Relaxed surfaces of Cs2Ag3Bi2 (R-3m)

Miller indices refer to the conventional cell with roughly a = 6.5 Å, c = 24.3 Å. A slab's termination, or an adsorbate's site, needn't be the most stable one. Unless it was free, the lattice is the bulk crystal's, which may come from another functional.

A (0001) slab (6 Ag, 4 Bi and 4 Cs atoms, net moment 2 μB), relaxed in r2SCAN with the first 4 atoms held:
14
Lattice="6.5915 0 0 -3.2958 5.7084 0 0 0 29.8703" pbc="T T F"
Bi 0 3.806 12.677
Cs 0 0 13.142
Cs 0 3.806 16.728
Bi 0 0 17.193
Cs 0 0 8.507
Bi 3.296 1.903 8.676
Ag 3.296 0.214 10.918
Ag 1.833 2.747 10.918
Ag 4.759 2.747 10.918
Ag 1.833 1.058 18.952
Ag 4.759 1.058 18.952
Ag 3.296 3.592 18.952
Bi 3.296 1.903 21.194
Cs 0 3.806 21.364

A (01-18) slab (12 Ag, 8 Bi and 8 Cs atoms, net moment 3.9 μB), relaxed in r2SCAN with the first 10 atoms held:
28
Lattice="6.5915 0 0 0 17.4533 0 0 0 27.4419" pbc="T T F"
Cs 0 12.549 11.615
Ag 1.648 16.25 12.379
Ag 4.944 16.25 12.379
Cs 3.296 2.497 13.142
Bi 0 0.61 13.667
Ag 3.296 13.761 13.775
Bi 0 9.458 13.883
Cs 3.296 7.571 14.408
Ag 1.648 11.271 15.171
Ag 4.944 11.271 15.171
Bi 0 2.289 8.238
Ag 3.296 3.39 8.244
Cs 3.296 17.44 8.956
Ag 1.398 3.863 10.106
Ag 5.193 3.863 10.106
Cs 0 7.528 10.4
Bi 3.296 5.689 10.884
Ag 0 1.457 11.024
Bi 3.296 14.41 11.093
Cs 0 14.846 15.779
Ag 0 8.46 16.466
Bi 3.296 13.074 16.481
Bi 3.296 4.399 16.672
Cs 0 2.679 17.167
Ag 1.753 6.46 17.632
Ag 4.838 6.46 17.632
Cs 3.296 9.924 18.677
Bi 0 7.854 19.243
